Relaxed structures from a DFT study of gaseous iPr-fmd; name: the neutral radical of the N,N'-diisopropylformamidinato ligand

They can include metastable forms and fragments. An ion may have rearranged or come apart. Learned potentials proposed many of the starting structures.

The neutral form of the molecule with SMILES CC(C)[N]C=NC(C)C (7 C, 15 H and 2 N atoms, doublet), relaxed in ωB97X-D3(BJ):
24
pbc="F F F"
C -2.994 -0.625 -1.664
C -1.749 -0.712 -0.784
C -1.715 -2.016 0.024
N -1.771 0.398 0.16
C -0.605 0.894 0.569
N 0.568 0.456 0.17
C 1.742 1.083 0.756
C 2.59 1.676 -0.371
C 2.512 0.019 1.542
H -3.905 -0.68 -1.049
H -3.009 -1.452 -2.393
H -3.015 0.325 -2.221
H -0.84 -0.673 -1.408
H -1.765 -2.881 -0.655
H -2.572 -2.065 0.714
H -0.786 -2.085 0.61
H -0.675 1.72 1.299
H 1.45 1.896 1.45
H 3.498 2.145 0.039
H 2.889 0.886 -1.078
H 2.026 2.44 -0.928
H 1.894 -0.396 2.354
H 3.421 0.454 1.987
H 2.807 -0.808 0.877

The cation of the molecule with SMILES CC(C)[N]C=NC(C)C (7 C, 15 H and 2 N atoms, charge +1, singlet), relaxed in ωB97X-D3(BJ):
24
pbc="F F F"
C -2.382 -1.426 -2.144
C -1.371 -0.83 -1.248
C -2.699 -0.732 0.82
N -1.495 -0.536 -0.002
C -0.354 0.061 0.719
N 0.706 0.282 0.113
C 1.85 0.875 0.82
C 2.178 2.209 0.153
C 3.011 -0.114 0.751
H -3.355 -1.634 -1.688
H -1.96 -2.356 -2.561
H -2.513 -0.747 -3.004
H -0.377 -0.593 -1.651
H -3.499 -1.195 0.238
H -3.031 0.247 1.192
H -2.439 -1.379 1.669
H -0.587 0.253 1.776
H 1.581 1.051 1.879
H 3.036 2.675 0.659
H 2.44 2.057 -0.906
H 1.328 2.905 0.208
H 2.754 -1.07 1.232
H 3.886 0.306 1.27
H 3.29 -0.31 -0.296

The anion of the molecule with SMILES CC(C)[N]C=NC(C)C (7 C, 15 H and 2 N atoms, charge -1, singlet), relaxed in ωB97X-D3(BJ):
24
pbc="F F F"
C -1.524 -0.332 -2.003
C -1.856 -0.771 -0.568
C -3.253 -1.396 -0.506
N -1.794 0.34 0.364
C -0.579 0.705 0.715
N 0.588 0.212 0.335
C 1.757 0.798 0.94
C 2.702 1.353 -0.136
C 2.495 -0.233 1.81
H -2.247 0.433 -2.337
H -1.561 -1.181 -2.713
H -0.513 0.101 -2.025
H -1.111 -1.549 -0.291
H -3.352 -2.255 -1.196
H -4.014 -0.641 -0.774
H -3.473 -1.738 0.519
H -0.564 1.555 1.441
H 1.481 1.651 1.608
H 3.623 1.789 0.297
H 2.988 0.544 -0.83
H 2.188 2.13 -0.726
H 1.832 -0.594 2.613
H 3.412 0.184 2.27
H 2.775 -1.104 1.193

The neutral form of the molecule with SMILES CC(C)N=C[N] (4 C, 8 H and 2 N atoms, triplet), relaxed in ωB97X-D3(BJ):
14
pbc="F F F"
C -1.106 1.136 0.073
C -0.124 -0.028 0.222
C -0.794 -1.374 -0.064
N 0.952 0.158 -0.742
C 2.172 0.286 -0.251
N 3.212 0.462 -1.033
H -1.504 1.169 -0.952
H -1.946 1.016 0.775
H -0.614 2.098 0.282
H 0.27 -0.036 1.259
H -0.078 -2.204 0.046
H -1.628 -1.539 0.636
H -1.186 -1.392 -1.093
H 2.374 0.25 0.841

The cation of the molecule with SMILES CC(C)N=C[N] (4 C, 8 H and 2 N atoms, charge +1, doublet), relaxed in ωB97X-D3(BJ):
14
pbc="F F F"
C -1.453 1.185 0.342
C -0.027 0.838 0.472
C -0.186 -1.269 -0.76
N 0.54 -0.219 -0.001
C 1.963 -0.412 0.208
N 2.557 -1.415 -0.228
H -2.054 0.451 -0.205
H -1.864 1.329 1.357
H -1.523 2.171 -0.149
H 0.629 1.531 1.015
H 0.532 -2.048 -1.039
H -0.968 -1.699 -0.122
H -0.62 -0.825 -1.665
H 2.474 0.382 0.775

The anion of the molecule with SMILES CC(C)N=C[N] (4 C, 8 H and 2 N atoms, charge -1, doublet), relaxed in ωB97X-D3(BJ):
14
pbc="F F F"
C -1.345 -0.247 0.181
C 0.083 0.028 -0.321
C 0.133 1.361 -1.073
N 1.054 0.063 0.758
C 1.347 -1.137 1.258
N 0.933 -2.339 0.978
H -1.369 -1.205 0.724
H -2.073 -0.296 -0.652
H -1.658 0.555 0.873
H 0.33 -0.785 -1.045
H -0.101 2.188 -0.379
H 1.147 1.538 -1.469
H -0.587 1.391 -1.913
H 2.106 -1.115 2.079

The neutral form of the molecule with SMILES CC=NC=NC(C)C (6 C, 12 H and 2 N atoms, singlet), relaxed in ωB97X-D3(BJ):
20
pbc="F F F"
C 3.632 -1.014 -1.156
C 2.188 -0.67 -0.973
N 1.769 0.527 -1
C 0.402 0.749 -0.743
N -0.213 0.209 0.218
C -1.615 0.567 0.42
C -2.462 -0.702 0.331
C -1.759 1.249 1.78
H 4.23 -0.107 -1.315
H 4.003 -1.548 -0.265
H 3.757 -1.697 -2.013
H 1.482 -1.505 -0.8
H -0.061 1.484 -1.426
H -1.952 1.274 -0.367
H -2.356 -1.176 -0.657
H -2.139 -1.427 1.095
H -3.527 -0.473 0.493
H -1.152 2.167 1.824
H -1.416 0.575 2.581
H -2.81 1.517 1.973

The cation of the molecule with SMILES CC=NC=NC(C)C (6 C, 12 H and 2 N atoms, charge +1, doublet), relaxed in ωB97X-D3(BJ):
20
pbc="F F F"
C 1.677 -3.235 -1.348
C 2.063 -1.815 -1.109
N 1.253 -0.873 -1.021
C 0.421 0.105 -0.866
N -0.029 0.375 0.357
C -0.966 1.471 0.482
C -2.302 0.871 0.957
C -0.398 2.461 1.508
H 0.591 -3.36 -1.438
H 2.184 -3.587 -2.261
H 2.064 -3.84 -0.511
H 3.133 -1.558 -1.005
H 0.134 0.663 -1.772
H -1.118 1.98 -0.489
H -2.709 0.161 0.222
H -2.17 0.354 1.919
H -3.025 1.689 1.087
H 0.56 2.882 1.171
H -0.248 1.966 2.478
H -1.113 3.287 1.637

The anion of the molecule with SMILES CC=NC=NC(C)C (6 C, 12 H and 2 N atoms, charge -1, doublet), relaxed in ωB97X-D3(BJ):
20
pbc="F F F"
C 2.97 -0.194 -2.671
C 1.917 -0.171 -1.599
N 1.187 0.944 -1.431
C 0.188 0.95 -0.535
N -0.205 -0.039 0.244
C -1.317 0.244 1.117
C -2.508 -0.668 0.784
C -0.905 0.066 2.586
H 3.535 0.757 -2.69
H 3.692 -1.017 -2.518
H 2.55 -0.324 -3.695
H 1.673 -1.096 -1.056
H -0.347 1.924 -0.468
H -1.667 1.299 0.998
H -2.827 -0.507 -0.258
H -2.203 -1.725 0.879
H -3.371 -0.488 1.452
H -0.079 0.753 2.833
H -0.54 -0.963 2.746
H -1.744 0.256 3.281

The neutral form of the molecule with SMILES CC(C)=NC=NC(C)C (7 C, 14 H and 2 N atoms, singlet), relaxed in ωB97X-D3(BJ):
23
pbc="F F F"
C 1.907 -1.066 -0.881
C 2 -0.977 0.625
C 3.375 -1.162 1.212
N 1.029 -0.758 1.418
C -0.269 -0.501 0.966
N -0.565 0.453 0.192
C -1.979 0.676 -0.1
C -2.191 0.56 -1.609
C -2.382 2.055 0.422
H 0.887 -1.272 -1.225
H 2.596 -1.836 -1.26
H 2.211 -0.101 -1.316
H 4.084 -0.461 0.742
H 3.355 -0.995 2.297
H 3.743 -2.18 1.005
H -1.03 -1.161 1.426
H -2.605 -0.089 0.405
H -1.916 -0.443 -1.969
H -1.565 1.297 -2.138
H -3.245 0.745 -1.872
H -1.766 2.835 -0.052
H -3.442 2.262 0.203
H -2.233 2.119 1.511

The cation of the molecule with SMILES CC(C)=NC=NC(C)C (7 C, 14 H and 2 N atoms, charge +1, doublet), relaxed in ωB97X-D3(BJ):
23
pbc="F F F"
C 2.447 -2.253 0.858
C 1.62 -1.817 -0.317
C 2.122 -2.053 -1.712
N 0.51 -1.265 -0.133
C -0.577 -0.594 0.064
N -0.506 0.732 0.163
C -1.755 1.438 0.365
C -2.008 2.274 -0.902
C -1.605 2.327 1.606
H 1.961 -2.024 1.814
H 3.422 -1.744 0.801
H 2.633 -3.335 0.777
H 2.294 -3.132 -1.848
H 1.422 -1.685 -2.472
H 3.094 -1.547 -1.82
H -1.515 -1.168 0.14
H -2.594 0.731 0.508
H -2.119 1.635 -1.791
H -1.18 2.978 -1.069
H -2.939 2.844 -0.767
H -0.776 3.037 1.471
H -2.536 2.892 1.757
H -1.414 1.727 2.507

The anion of the molecule with SMILES CC(C)=NC=NC(C)C (7 C, 14 H and 2 N atoms, charge -1, doublet), relaxed in ωB97X-D3(BJ):
23
pbc="F F F"
C -2.633 -0.128 1.77
C -1.843 0.7 0.789
C -2.17 2.167 0.705
N -0.629 0.329 0.311
C -0.108 -0.879 0.57
N 1.037 -1.362 0.13
C 1.808 -0.48 -0.729
C 1.246 -0.455 -2.158
C 3.268 -0.943 -0.731
H -2.805 -1.16 1.413
H -3.621 0.326 1.963
H -2.12 -0.229 2.757
H -3.258 2.356 0.628
H -1.813 2.738 1.597
H -1.673 2.61 -0.173
H -0.664 -1.582 1.221
H 1.768 0.562 -0.348
H 1.26 -1.473 -2.585
H 1.836 0.209 -2.818
H 0.206 -0.096 -2.135
H 3.902 -0.298 -1.368
H 3.334 -1.98 -1.105
H 3.674 -0.933 0.294

The neutral form of the molecule with SMILES [CH]=NC(C)C (4 C, 8 H and 1 N atoms, doublet), relaxed in ωB97X-D3(BJ):
13
pbc="F F F"
C 0.028 2.372 -0.429
N -0.033 1.171 -0.66
C 0.035 0.072 0.314
C -1.27 -0.716 0.246
C 1.251 -0.791 -0.011
H -0.033 3.171 -1.191
H 0.151 0.502 1.325
H -2.13 -0.071 0.484
H -1.251 -1.549 0.965
H -1.418 -1.129 -0.764
H 1.166 -1.206 -1.027
H 1.328 -1.626 0.703
H 2.178 -0.2 0.045

The cation of the molecule with SMILES [CH]=NC(C)C (4 C, 8 H and 1 N atoms, charge +1, singlet), relaxed in ωB97X-D3(BJ):
13
pbc="F F F"
C -0.015 2.261 -0.849
N 0.012 1.286 -0.269
C 0.045 0.01 0.463
C -1.29 -0.696 0.246
C 1.271 -0.771 -0.001
H -0.041 3.196 -1.402
H 0.156 0.328 1.513
H -2.137 -0.077 0.576
H -1.285 -1.617 0.846
H -1.423 -0.972 -0.81
H 1.183 -1.049 -1.062
H 1.327 -1.694 0.594
H 2.199 -0.205 0.156

The anion of the molecule with SMILES [CH]=NC(C)C (4 C, 8 H and 1 N atoms, charge -1, singlet), relaxed in ωB97X-D3(BJ):
13
pbc="F F F"
C 0.054 2.376 -0.281
N -0.037 1.165 -0.734
C 0.028 0.101 0.269
C -1.269 -0.712 0.241
C 1.242 -0.79 -0.009
H -0.015 3.061 -1.18
H 0.144 0.555 1.277
H -2.124 -0.057 0.476
H -1.251 -1.544 0.97
H -1.432 -1.13 -0.767
H 1.178 -1.213 -1.027
H 1.317 -1.622 0.716
H 2.165 -0.19 0.048
